Relaxed crystal structures

DyNi3Al9 (R32), relaxed in r2SCAN:
{"group": "R32", "cell": {"a": 7.236, "c": 27.217}, "sites": [["Dy", "6c", 0, 0, 0.1668], ["Ni", "18f", 0, 0.3398, 0.4181], ["Al", "6c", 0, 0, 0.0519], ["Al", "6c", 0, 0, 0.2818], ["Al", "6c", 0, 0, 0.387], ["Al", "9d", 0.334, 0, 0], ["Al", "9e", 0.2082, 0, 0.5], ["Al", "18f", 0.0001, 0.6706, 0.5678]]}

DyNiB4 (Pbam), relaxed in r2SCAN:
{"group": "Pbam", "cell": {"a": 5.896, "b": 11.433, "c": 3.411}, "sites": [["Dy", "4g", 0.1269, 0.1502, 0], ["Ni", "4g", 0.133, 0.412, 0], ["B", "4h", 0.2834, 0.3155, 0.5], ["B", "4h", 0.3615, 0.4667, 0.5], ["B", "4h", 0.387, 0.0467, 0.5], ["B", "4h", 0.4786, 0.1904, 0.5]]}

DyNiB4 (I4/mmm), relaxed in r2SCAN:
{"group": "I4/mmm", "cell": {"a": 7.503, "c": 8.496}, "sites": [["Dy", "4d", 0, 0.5, 0.25], ["Dy", "4e", 0, 0, 0.2954], ["Ni", "8i", 0.2276, 0, 0], ["B", "16l", 0.2236, 0.3882, 0], ["B", "16m", 0.2329, 0.2329, 0.1525]]}

Dy2Ni3B6 (Cmmm), relaxed in r2SCAN:
{"group": "Cmmm", "cell": {"a": 7.696, "b": 8.63, "c": 3.456}, "sites": [["Dy", "4i", 0, 0.2752, 0], ["Ni", "4g", 0.2261, 0, 0], ["Ni", "2d", 0, 0, 0.5], ["B", "4h", 0.3867, 0, 0.5], ["B", "8q", 0.2346, 0.1492, 0.5]]}

DyPaNi2B8 (I4/mmm), relaxed in r2SCAN:
{"group": "I4/mmm", "cell": {"a": 7.521, "c": 8.496}, "sites": [["Pa", "4d", 0, 0.5, 0.25], ["Dy", "4e", 0, 0, 0.2977], ["Ni", "8i", 0.2276, 0, 0], ["B", "16l", 0.2232, 0.3886, 0], ["B", "16m", 0.2336, 0.2336, 0.1533]]}

Dy3ZrNi4B16 (I-4m2), relaxed in r2SCAN:
{"group": "I-4m2", "cell": {"a": 7.449, "c": 8.467}, "sites": [["Zr", "2c", 0, 0.5, 0.25], ["Dy", "2d", 0, 0.5, 0.75], ["Dy", "4e", 0, 0, 0.2972], ["Ni", "8i", 0.2291, 0, -0.0011], ["B", "16j", 0.224, 0.3884, -0.0018], ["B", "16j", 0.2289, 0.2353, 0.1534]]}

Dy3PaNi4B16 (I-4m2), relaxed in r2SCAN:
{"group": "I-4m2", "cell": {"a": 7.513, "c": 8.496}, "sites": [["Pa", "2c", 0, 0.5, 0.25], ["Dy", "2d", 0, 0.5, 0.75], ["Dy", "4e", 0, 0, 0.2968], ["Ni", "8i", 0.2274, 0, 0], ["B", "16j", 0.2236, 0.3883, 0.0012], ["B", "16j", 0.2326, 0.2336, 0.1529]]}

DyPaNi2B8 (Pmc21), relaxed in r2SCAN:
{"group": "Pmc2_1", "cell": {"a": 3.453, "b": 5.899, "c": 11.457}, "sites": [["Dy", "2a", 0, 0.8774, 0.15], ["Pa", "2a", 0, 0.6231, 0.8492], ["Ni", "2a", 0, 0.8838, 0.4127], ["Ni", "2a", 0, 0.6179, 0.5866], ["B", "2b", 0.5, 0.0321, 0.3141], ["B", "2b", 0.5, 0.4645, 0.6856], ["B", "2b", 0.5, 0.1132, 0.4677], ["B", "2b", 0.5, 0.3883, 0.534], ["B", "2b", 0.5, 0.1348, 0.0476], ["B", "2b", 0.5, 0.3594, 0.9538], ["B", "2b", 0.5, 0.2226, 0.1911], ["B", "2b", 0.5, 0.2746, 0.8072]]}

DyPaNi2B8 (Imm2), relaxed in r2SCAN:
{"group": "Imm2", "cell": {"a": 7.517, "b": 7.504, "c": 8.502}, "sites": [["Pa", "2b", 0, 0.5, 0.25], ["Dy", "2b", 0, 0.5, 0.7495], ["Pa", "2a", 0, 0, 0.2987], ["Dy", "2a", 0, 0, 0.7004], ["Ni", "4c", 0.2274, 0, -0.0002], ["Ni", "4d", 0, 0.2276, 0.0006], ["B", "8e", 0.2254, 0.3889, 0.0009], ["B", "8e", 0.3891, 0.2253, -0.0016], ["B", "8e", 0.2307, 0.2315, 0.1528], ["B", "8e", 0.2339, 0.2327, 0.8462]]}
